Relaxed surfaces of TiO2 (Pbcn)

Miller indices refer to the conventional cell with roughly a = 4.6 Å, b = 5.5 Å, c = 29.7 Å. A slab's termination, or an adsorbate's site, needn't be the most stable one. Unless it was free, the lattice is the bulk crystal's, which may come from another functional.

A (010) slab (96 O and 48 Ti atoms), relaxed in r2SCAN with the first 56 atoms held:
144
Lattice="4.5641 0 0 0 29.789 0 0 0 25.3469" pbc="T T F"
O 1.256 6.642 10.75
O 3.309 8.253 10.75
Ti 0 22.342 10.736
O 3.197 3.268 10.919
Ti 2.278 4.981 10.872
Ti 2.286 9.914 10.872
O 1.367 11.627 10.919
O 0.912 1.719 11.249
O 3.652 13.176 11.249
Ti 0 0 11.3
Ti 0 14.894 11.3
O 0.912 16.613 11.352
O 3.652 28.07 11.352
O 3.197 18.162 11.681
Ti 2.278 19.875 11.728
Ti 2.286 24.808 11.728
O 1.367 26.521 11.681
Ti 0 7.447 11.865
O 1.256 21.536 11.851
O 3.309 23.147 11.851
O 3.593 5.769 12.134
O 0.971 9.126 12.134
Ti 2.278 2.488 12.446
O 1.349 4.192 12.392
O 3.215 10.702 12.392
Ti 2.286 12.406 12.446
O 3.192 0.768 12.504
O 1.372 14.126 12.504
O 3.654 15.663 12.843
O 0.91 29.02 12.843
Ti 0.004 17.383 12.901
Ti 4.56 27.301 12.901
O 0.933 19.087 12.954
O 3.631 25.597 12.954
O 3.253 20.663 13.213
O 1.311 24.02 13.213
O 1.026 6.642 13.496
O 3.538 8.253 13.496
Ti 2.282 22.342 13.482
Ti 0.004 4.981 13.619
Ti 4.56 9.914 13.619
O 3.649 3.268 13.666
O 0.915 11.627 13.666
Ti 2.282 0 14.047
O 1.37 1.719 13.995
O 3.194 13.176 13.995
Ti 2.282 14.894 14.047
O 1.37 16.613 14.098
O 3.194 28.07 14.098
O 3.649 18.162 14.428
O 0.915 26.521 14.428
Ti 0.004 19.875 14.475
Ti 4.56 24.808 14.475
Ti 2.282 7.447 14.611
O 1.026 21.536 14.597
O 3.538 23.147 14.597
O 3.371 15.894 7.246
O 1.193 28.789 7.246
O 0.487 18.936 7.265
O 4.077 25.747 7.265
O 3.218 20.995 7.543
O 1.346 23.689 7.543
Ti 4.435 17.292 7.788
Ti 0.129 27.391 7.788
O 1.207 6.451 7.87
O 3.357 8.443 7.87
O 3.933 3.458 8.036
O 0.631 11.436 8.036
Ti 2.282 22.342 8.326
O 1.312 1.58 8.482
Ti 0.097 5.05 8.457
Ti 4.467 9.844 8.457
O 3.252 13.315 8.482
Ti 2.501 14.946 8.617
Ti 4.323 20.008 8.603
Ti 0.241 24.676 8.603
Ti 2.063 29.737 8.617
O 1.27 16.586 8.677
O 3.294 28.098 8.677
Ti 2.282 7.447 8.963
O 3.462 18.263 8.979
O 1.102 26.421 8.979
O 0.929 21.419 9.111
O 3.635 23.264 9.111
O 3.314 5.848 9.393
O 1.25 9.047 9.393
Ti 4.557 2.374 9.482
Ti 0.008 12.52 9.482
O 3.614 0.75 9.695
O 1.03 4.147 9.688
O 3.534 10.748 9.688
O 0.95 14.145 9.695
O 3.288 15.724 10.041
O 1.276 28.959 10.041
Ti 2.139 17.509 10.226
Ti 2.425 27.174 10.226
O 1.278 19.077 10.251
O 3.286 25.606 10.251
O 3.448 20.753 10.357
O 1.117 23.931 10.357
O 3.399 5.858 14.99
O 1.165 9.036 14.99
Ti 0.143 2.615 15.121
O 1.004 4.183 15.095
O 3.56 10.712 15.095
Ti 4.421 12.28 15.121
O 3.558 0.829 15.306
O 1.006 14.065 15.306
O 3.232 15.644 15.652
O 1.252 19.041 15.659
O 3.312 25.642 15.659
O 1.332 29.039 15.652
Ti 2.29 17.269 15.864
Ti 2.275 27.415 15.864
O 3.532 20.742 15.954
O 1.032 23.941 15.954
O 1.353 6.525 16.236
O 3.211 8.37 16.236
O 3.384 3.368 16.368
O 1.18 11.526 16.368
Ti 0 22.342 16.384
Ti 4.345 0.052 16.73
O 1.012 1.691 16.67
Ti 2.523 5.113 16.744
Ti 2.041 9.781 16.744
O 3.553 13.203 16.67
Ti 0.219 14.843 16.73
O 0.97 16.474 16.865
Ti 2.185 19.945 16.89
Ti 2.379 24.739 16.89
O 3.594 28.209 16.865
Ti 0 7.447 17.021
O 2.913 18.353 17.311
O 1.651 26.331 17.311
O 1.075 21.346 17.476
O 3.489 23.338 17.476
Ti 2.411 2.398 17.559
Ti 2.153 12.496 17.559
O 3.628 6.1 17.804
O 0.936 8.794 17.804
O 3.475 1 18.101
O 1.795 4.042 18.081
O 2.769 10.853 18.081
O 1.089 13.895 18.101

A (001) slab (48 O and 24 Ti atoms), relaxed in r2SCAN with the first 48 atoms held:
72
Lattice="4.5641 0 0 0 5.4929 0 0 0 43.6162" pbc="T T F"
O 3.649 2.366 12.335
O 3.197 5.112 12.335
Ti 2.278 1.146 13.114
Ti 0.004 3.892 13.114
O 1.37 2.695 13.884
O 0.912 5.442 13.884
O 3.192 1.204 14.834
O 3.654 3.95 14.834
Ti 0 0 15.603
Ti 2.282 2.746 15.603
O 0.91 1.543 16.371
O 1.372 4.289 16.371
O 3.652 0.051 17.322
O 3.194 2.798 17.322
Ti 4.56 1.601 18.091
Ti 2.286 4.347 18.091
O 1.367 0.381 18.871
O 0.915 3.127 18.871
O 3.631 1.654 19.795
O 3.215 4.401 19.795
Ti 2.286 0.428 20.584
Ti 4.56 3.174 20.584
O 1.311 1.913 21.372
O 0.971 4.659 21.372
O 3.309 0.55 22.244
O 3.538 3.297 22.244
Ti 2.282 2.182 23.05
Ti 0 4.929 23.05
O 1.256 0.55 23.855
O 1.026 3.297 23.855
O 3.253 1.913 24.728
O 3.593 4.659 24.728
Ti 2.278 0.428 25.516
Ti 0.004 3.174 25.516
O 0.933 1.654 26.305
O 1.349 4.401 26.305
O 3.197 0.381 27.229
O 3.649 3.127 27.229
Ti 0.004 1.601 28.009
Ti 2.278 4.347 28.009
O 0.912 0.051 28.778
O 1.37 2.798 28.778
O 3.654 1.543 29.729
O 3.192 4.289 29.729
Ti 0 0 30.497
Ti 2.282 2.746 30.497
O 1.372 1.204 31.266
O 0.91 3.95 31.266
O 3.283 1.937 7.417
O 3.564 4.683 7.417
Ti 4.346 0.603 8.214
Ti 2.5 3.349 8.214
O 0.918 2.283 8.888
O 1.364 5.029 8.888
O 3.633 0.758 9.886
O 3.213 3.504 9.886
Ti 0.094 2.342 10.587
Ti 2.188 5.088 10.587
O 1.355 1.101 11.387
O 0.927 3.847 11.387
O 3.205 2.69 32.225
O 3.641 5.437 32.225
Ti 2.377 1.181 33.02
Ti 4.469 3.927 33.02
O 0.929 2.342 33.721
O 1.353 5.089 33.721
O 3.197 1.122 34.72
O 3.649 3.868 34.72
Ti 0.219 2.191 35.393
Ti 2.063 4.937 35.393
O 0.997 0.773 36.191
O 1.285 3.52 36.191

A (011) slab (96 O and 48 Ti atoms), relaxed in r2SCAN:
144
Lattice="4.5641 0 0 0 30.2912 0 0 0 26.8781" pbc="T T F"
O 0.593 20.984 7.43
O 3.047 8.923 7.456
O 0.748 7.885 7.833
O 3.39 17.952 7.904
O 1.142 0.935 8.21
O 2.985 5.542 8.248
Ti 4.492 19.358 8.164
Ti 2.353 7.31 8.319
O 0.662 11.038 8.387
Ti 4.356 9.314 8.537
O 2.922 28.245 8.746
Ti 0.214 21.955 8.916
O 1.048 3.672 8.998
Ti 2.205 29.971 8.976
O 4.205 23.654 9.068
O 1.302 18.892 9.196
O 3.603 20.544 9.28
Ti 0.284 2.114 9.434
Ti 2.506 17.187 9.431
O 1.12 26.302 9.359
O 0.775 13.733 9.455
O 3.293 15.629 9.525
O 3.605 0.494 9.736
Ti 2.34 4.767 9.741
O 3.409 8.006 9.709
Ti 0.19 11.949 9.812
O 1.361 6.382 9.893
O 3.423 10.592 10.022
O 1.458 21.663 10.231
Ti 0.183 25.075 10.183
Ti 2.304 27.485 10.258
O 1.273 29.146 10.304
O 3.303 3.062 10.355
O 1.034 8.954 10.454
Ti 4.545 14.751 10.645
O 0.978 16.639 10.63
O 3.293 18.262 10.703
Ti 2.243 19.9 10.745
O 1.064 1.506 10.947
O 3.301 25.872 10.941
Ti 0.103 7.275 10.958
O 3.534 13.214 11.104
O 3.7 5.652 11.194
Ti 2.391 9.736 11.304
O 1.312 11.528 11.256
O 1.316 24.163 11.329
Ti 4.485 30.162 11.453
O 3.616 28.485 11.566
O 1.385 4.166 11.745
O 0.933 19.367 11.879
O 3.221 20.963 11.919
Ti 2.447 2.648 11.991
Ti 0.118 17.524 12.034
Ti 2.165 22.592 11.95
O 1.234 26.859 12.045
O 3.335 8.363 12.185
O 1.307 14.366 12.21
O 3.601 16.016 12.271
O 3.242 0.868 12.414
Ti 2.343 12.55 12.413
O 0.944 6.811 12.602
Ti 0.064 5.045 12.733
Ti 2.271 25.49 12.746
O 3.354 11.053 12.828
O 3.316 23.646 12.861
O 0.905 29.613 12.942
O 0.926 22.007 13.097
O 3.667 3.462 13.184
O 1.252 9.436 13.17
Ti 0.002 27.96 13.206
Ti 2.215 15.43 13.388
O 1.332 17.11 13.423
O 3.614 18.66 13.455
Ti 4.497 20.339 13.49
O 1.385 2.016 13.694
Ti 2.284 7.809 13.672
O 3.534 26.334 13.708
O 3.208 13.762 13.781
O 3.187 6.156 13.936
O 1.034 12.123 14.017
O 1.072 24.717 14.05
Ti 2.346 0.433 14.145
Ti 4.553 10.28 14.132
O 3.226 28.958 14.276
O 0.96 4.61 14.464
Ti 0.061 23.22 14.465
O 1.319 19.753 14.608
O 3.589 21.403 14.668
O 1.053 27.407 14.694
O 3.516 8.911 14.833
Ti 2.4 18.245 14.845
Ti 0.165 2.831 14.887
Ti 4.447 13.178 14.928
O 0.939 14.807 14.959
O 3.215 16.402 14.999
O 3.667 1.312 15.133
O 1.334 7.284 15.312
Ti 2.203 5.608 15.425
O 3.598 11.606 15.55
O 3.594 24.241 15.622
Ti 0.109 26.034 15.574
O 1.418 30.118 15.684
O 1.252 22.555 15.774
O 3.346 3.972 15.931
O 1.019 9.897 15.937
Ti 2.385 28.494 15.92
Ti 4.525 15.869 16.133
O 1.011 17.507 16.175
O 3.26 19.13 16.248
Ti 2.263 21.018 16.234
O 3.316 26.815 16.424
O 1.021 2.416 16.523
O 3.555 6.624 16.574
Ti 0.022 8.284 16.62
O 3.74 14.107 16.647
Ti 2.465 10.695 16.695
O 1.141 25.178 16.856
O 3.643 29.387 16.985
Ti 0.058 0.712 17.137
O 1.323 4.984 17.143
Ti 2.472 23.82 17.066
O 1.127 27.763 17.169
Ti 2.567 3.365 17.444
Ti 0.224 18.583 17.447
O 1.011 20.141 17.353
O 3.057 22.037 17.423
O 3.402 9.468 17.519
O 1.321 15.226 17.598
O 3.584 16.877 17.682
O 1.923 12.115 17.81
O 3.33 1.807 17.88
Ti 4.487 5.798 17.902
Ti 2.496 13.815 17.962
O 0.64 7.525 18.132
Ti 2.074 26.456 18.341
O 2.944 24.732 18.491
Ti 0.071 28.459 18.559
O 0.702 30.227 18.63
O 3.424 4.544 18.668
Ti 2.21 16.412 18.714
O 1.108 17.817 18.974
O 3.03 27.885 19.045
O 2.875 14.786 19.448
O 0.765 26.847 19.422

A (012) slab (96 O and 48 Ti atoms), relaxed in r2SCAN with the first 66 atoms held:
144
Lattice="4.5641 0 0 0 31.7501 0 0 0 28.0592" pbc="T T F"
O 1.367 2.767 11.652
O 0.91 5.514 11.878
O 3.309 15.155 11.946
O 3.649 25.725 11.968
O 1.37 8.247 12.098
Ti 2.286 19.639 12.101
O 1.37 24.158 12.195
Ti 0 30.269 12.212
Ti 2.286 1.177 12.289
O 0.933 10.963 12.316
Ti 4.56 3.921 12.527
O 1.256 13.643 12.504
O 3.593 28.602 12.54
O 3.215 18.022 12.64
Ti 2.282 6.652 12.741
Ti 2.282 22.527 12.741
O 1.349 27.033 12.843
O 0.971 16.453 12.943
Ti 0.004 9.383 12.955
O 3.309 31.411 12.979
O 3.631 2.341 13.167
Ti 2.278 12.127 13.193
Ti 0 14.785 13.271
O 3.194 20.896 13.288
O 3.194 5.057 13.384
Ti 2.278 25.415 13.382
O 0.915 19.329 13.515
O 1.256 29.899 13.536
O 3.654 7.79 13.605
O 3.197 10.537 13.83
O 3.192 23.782 13.923
O 1.311 0.951 13.955
Ti 2.278 28.299 13.996
O 3.593 13.303 14.104
Ti 4.56 17.706 14.063
O 0.91 22.223 14.137
O 0.915 3.718 14.229
O 1.372 6.465 14.454
O 3.538 16.105 14.523
O 3.197 26.675 14.545
O 0.912 9.197 14.675
Ti 4.56 20.589 14.677
O 0.912 25.108 14.771
Ti 2.282 31.22 14.789
Ti 4.56 2.127 14.866
O 1.349 11.913 14.892
Ti 2.286 4.871 15.104
O 1.026 14.594 15.08
O 3.253 29.552 15.117
O 3.631 18.972 15.217
Ti 0 7.602 15.318
Ti 0 23.477 15.318
O 0.933 27.983 15.42
Ti 2.278 10.333 15.532
O 1.311 17.403 15.519
O 3.538 0.611 15.556
O 3.215 3.291 15.744
Ti 0.004 13.078 15.77
Ti 2.282 15.735 15.847
O 3.652 21.847 15.865
O 3.652 6.007 15.961
Ti 0.004 26.366 15.959
O 1.367 20.28 16.091
O 1.026 30.85 16.113
O 3.192 8.74 16.182
O 3.649 11.487 16.407
O 1.185 11.647 7.335
O 0.707 14.603 7.693
Ti 0.273 12.963 8.278
O 0.621 17.471 8.323
Ti 2.215 10.496 8.377
O 2.878 8.805 8.484
O 3.6 11.521 8.95
Ti 0.121 15.871 8.977
O 0.587 20.342 8.955
O 1.171 4.392 9.257
O 3.445 14.236 9.299
O 0.867 7.225 9.492
Ti 0.084 18.741 9.6
O 0.595 23.218 9.577
O 1.265 10.045 9.838
O 1.101 12.717 9.886
O 3.465 17.063 10.016
Ti 2.311 3.098 10.157
Ti 0.245 5.664 10.159
Ti 2.215 8.239 10.156
Ti 0.074 21.63 10.235
O 0.681 26.108 10.168
O 3.009 1.522 10.376
O 1.275 15.509 10.368
Ti 4.487 11.127 10.724
Ti 2.374 13.9 10.717
O 3.453 19.931 10.665
O 3.635 4.172 10.83
O 0.601 29.036 10.812
O 3.157 6.794 10.937
Ti 0.129 24.534 10.856
O 1.284 18.367 10.962
O 3.629 9.615 11.247
O 3.486 22.821 11.318
Ti 0.17 27.424 11.425
O 3.263 12.391 11.517
Ti 2.342 16.79 11.503
O 1.284 21.262 11.583
O 1.057 31.727 11.61
O 3.339 14.277 16.449
O 0.981 1.863 16.542
O 3.566 24.743 16.477
Ti 2.453 18.581 16.634
Ti 0.06 29.214 16.556
O 1.204 23.183 16.741
O 1.347 4.639 16.812
O 0.874 7.46 17.123
O 3.566 27.638 17.097
O 1.353 10.083 17.23
O 2.883 16.968 17.247
Ti 2.411 21.47 17.203
Ti 0.092 0.354 17.343
Ti 2.205 3.127 17.335
O 1.171 26.073 17.394
O 0.727 12.733 17.683
O 3.557 30.495 17.691
Ti 2.356 24.374 17.824
Ti 4.497 6.015 17.903
Ti 2.527 8.59 17.9
Ti 0.029 11.156 17.902
O 2.963 19.896 17.892
O 1.183 28.941 18.044
O 3.383 1.537 18.173
O 3.547 4.209 18.221
O 2.877 22.786 18.482
Ti 2.367 27.264 18.459
O 3.149 7.03 18.567
O 1.163 0.018 18.76
O 3.453 9.862 18.803
O 1.318 2.733 19.109
O 2.869 25.663 19.104
Ti 2.403 30.134 19.082
O 0.596 5.449 19.575
Ti 4.497 3.759 19.683
O 2.903 28.534 19.736
Ti 2.556 1.291 19.781
O 2.989 31.402 20.366
O 3.467 2.607 20.724
